Relaxed structures from a DFT study of Mg at the Σ5 (210)[001] symmetric tilt grain boundary in bcc Mo

They can include metastable forms and reference structures, such as a clean host or a free molecule. Learned potentials proposed many of the starting structures, and made any amorphous part.

A slab (MgMo145), relaxed in r2SCAN with the first 21 atoms held:
146
Lattice="12.6031 0 0 0 7.0453 0 0 0 38.36" pbc="T T F"
Mo 2.376 6.385 17.696
Mo 5.518 6.445 17.735
Mo 8.611 6.407 17.716
Mo 11.773 6.369 17.674
Mo 0.765 4.234 18.107
Mo 3.894 4.19 18.112
Mo 7.087 4.167 18.13
Mo 10.257 4.192 18.113
Mo 11.947 1.785 18.876
Mo 1.913 1.766 19.008
Mo 9.458 1.677 19.153
Mo 4.397 1.759 19.28
Mo 6.964 1.787 19.431
Mo 2.398 4.194 20.187
Mo 5.528 4.236 20.19
Mo 8.638 4.195 20.188
Mo 11.805 4.174 20.171
Mo 0.776 6.447 20.563
Mo 3.915 6.391 20.597
Mo 7.118 6.372 20.633
Mo 10.282 6.41 20.575
Mo 5.469 4.837 6.486
Mo 8.608 4.922 6.494
Mo 3.973 2.861 7.122
Mo 7.042 2.886 7.065
Mo 10.089 3.009 7.113
Mo 0.952 3.134 7.179
Mg 11.834 0.717 7.316
Mo 5.492 0.799 7.718
Mo 8.67 0.805 7.735
Mo 2.312 0.79 7.769
Mo 3.928 5.676 8.327
Mo 7.049 5.653 8.332
Mo 0.836 5.633 8.407
Mo 10.168 5.651 8.37
Mo 11.811 3.524 9.018
Mo 5.492 3.538 9.135
Mo 2.373 3.573 9.113
Mo 8.639 3.552 9.114
Mo 0.781 1.442 9.761
Mo 3.912 1.404 9.776
Mo 7.061 1.406 9.78
Mo 10.213 1.432 9.769
Mo 11.805 6.374 10.404
Mo 2.339 6.348 10.484
Mo 5.481 6.359 10.51
Mo 8.653 6.354 10.502
Mo 0.757 4.248 11.188
Mo 3.92 4.256 11.215
Mo 7.074 4.255 11.223
Mo 10.23 4.259 11.185
Mo 2.342 2.13 11.889
Mo 5.5 2.128 11.929
Mo 8.645 2.132 11.896
Mo 11.788 2.131 11.874
Mo 0.763 0.022 12.567
Mo 3.924 0.027 12.607
Mo 7.07 0.03 12.63
Mo 10.215 0.024 12.582
Mo 2.347 4.96 13.315
Mo 5.498 4.957 13.331
Mo 8.64 4.953 13.323
Mo 11.791 4.968 13.286
Mo 0.766 2.856 13.955
Mo 3.923 2.854 14.011
Mo 7.069 2.852 14.034
Mo 10.22 2.855 13.97
Mo 2.349 0.714 14.707
Mo 5.498 0.709 14.741
Mo 8.636 0.711 14.715
Mo 11.793 0.712 14.696
Mo 0.768 5.675 15.411
Mo 3.923 5.685 15.444
Mo 10.217 5.675 15.423
Mo 7.069 5.688 15.473
Mo 5.488 3.546 16.109
Mo 8.661 3.546 16.105
Mo 2.324 3.553 16.086
Mo 11.808 3.553 16.067
Mo 0.764 1.406 16.666
Mo 10.239 1.412 16.698
Mo 3.876 1.421 16.775
Mo 7.082 1.433 16.868
Mo 11.807 1.435 21.443
Mo 2.418 1.423 21.523
Mo 5.528 1.409 21.634
Mo 8.655 1.415 21.605
Mo 0.802 3.542 22.181
Mo 7.088 3.55 22.226
Mo 3.968 3.557 22.212
Mo 10.233 3.552 22.196
Mo 11.829 5.687 22.835
Mo 2.368 5.683 22.859
Mo 5.521 5.677 22.888
Mo 8.68 5.678 22.877
Mo 0.795 0.711 23.564
Mo 3.939 0.713 23.582
Mo 7.102 0.715 23.604
Mo 10.263 0.71 23.568
Mo 2.369 2.856 24.297
Mo 5.522 2.864 24.341
Mo 8.68 2.859 24.326
Mo 11.828 2.855 24.278
Mo 0.795 4.948 24.96
Mo 3.942 4.964 24.992
Mo 7.101 4.963 24.993
Mo 10.257 4.959 24.982
Mo 2.364 0.029 25.695
Mo 5.521 0.027 25.722
Mo 8.682 0.025 25.714
Mo 11.832 0.03 25.681
Mo 0.796 2.135 26.387
Mo 3.942 2.124 26.401
Mo 7.101 2.132 26.417
Mo 10.257 2.123 26.395
Mo 2.371 4.255 27.1
Mo 5.529 4.255 27.125
Mo 8.672 4.254 27.118
Mo 11.826 4.253 27.092
Mo 0.796 6.348 27.771
Mo 7.1 6.346 27.824
Mo 3.958 6.352 27.829
Mo 10.241 6.351 27.822
Mo 2.376 1.409 28.537
Mo 5.535 1.426 28.535
Mo 8.666 1.425 28.53
Mo 11.822 1.408 28.531
Mo 0.798 3.533 29.183
Mo 3.951 3.528 29.198
Mo 10.248 3.527 29.192
Mo 7.1 3.57 29.246
Mo 2.378 5.657 29.972
Mo 5.527 5.7 29.958
Mo 8.673 5.699 29.953
Mo 11.82 5.655 29.968
Mo 0.797 0.771 30.572
Mo 3.967 0.805 30.61
Mo 7.1 0.768 30.575
Mo 10.231 0.804 30.605
Mo 5.474 2.874 31.192
Mo 8.726 2.873 31.19
Mo 2.351 2.885 31.272
Mo 11.846 2.882 31.269
Mo 3.909 4.893 31.801
Mo 10.29 4.894 31.797
Mo 0.795 4.777 31.854
